Relaxed structures from a DFT study of a free-standing 1 nm diameter [110] nanowire of Al (Fm-3m); 14 atoms per repeat

They can include metastable forms, forms that only their symmetry keeps from distorting, and reference structures, such as a clean host or a free molecule. Many lattices were held, and may come from another functional.

A wire (14 Al atoms), relaxed in PBEsol:
14
Lattice="2.8202 0 0 0 19.5 0 0 -9.75 16.8875" pbc="T F F"
Al 0 2.36 4.966
Al 1.41 4.786 4.966
Al 0 7.224 5.122
Al 0 0.758 7.231
Al 1.41 3.243 7.29
Al 0 5.665 7.326
Al 1.41 8.183 7.368
Al 1.41 1.567 9.519
Al 0 4.085 9.561
Al 1.41 6.507 9.598
Al 0 8.992 9.656
Al 0 2.526 11.765
Al 1.41 4.964 11.922
Al 0 7.39 11.921

A wire (14 Al atoms), relaxed in r2SCAN:
14
Lattice="2.8202 0 0 0 19.5 0 0 -9.75 16.8875" pbc="T F F"
Al 0 2.375 4.997
Al 1.41 4.762 5.071
Al 0 7.184 5.178
Al 0 0.793 7.234
Al 1.41 3.241 7.287
Al 0 5.646 7.353
Al 1.41 8.091 7.427
Al 1.41 1.659 9.46
Al 0 4.104 9.535
Al 1.41 6.509 9.6
Al 0 8.957 9.653
Al 0 2.566 11.709
Al 1.41 4.988 11.816
Al 0 7.375 11.89
